Relaxed crystal structures

ZnInGeAs3 (Cm), relaxed in r2SCAN:
{"group": "Cm", "cell": {"a": 13.59, "b": 4.099, "c": 5.828, "beta": 115.29}, "sites": [["Zn", "2a", 0, 0, 0], ["In", "2a", 0.3321, 0, 0.3174], ["Ge", "2a", 0.6621, 0, 0.6372], ["As", "2a", 0.1547, 0, 0.8792], ["As", "2a", 0.5065, 0, 0.2295], ["As", "2a", 0.8326, 0, 0.5978]]}

ZnInGeAs3 (C222), relaxed in r2SCAN:
{"group": "C222", "cell": {"a": 17.42, "b": 5.788, "c": 5.818}, "sites": [["In", "2a", 0, 0, 0], ["In", "2c", 0.5, 0, 0.5], ["Zn", "4e", 0.3273, 0, 0], ["Ge", "4f", 0.17, 0, 0.5], ["As", "8l", 0.0933, 0.2504, 0.2456], ["As", "4k", 0.25, 0.25, 0.749]]}

Nb4NiGe (P4/mcc), relaxed in r2SCAN:
{"group": "P4/mcc", "cell": {"a": 6.256, "c": 5.007}, "sites": [["Nb", "8m", 0.1486, 0.3339, 0], ["Ni", "2a", 0, 0, 0.25], ["Ge", "2c", 0.5, 0.5, 0.25]]}
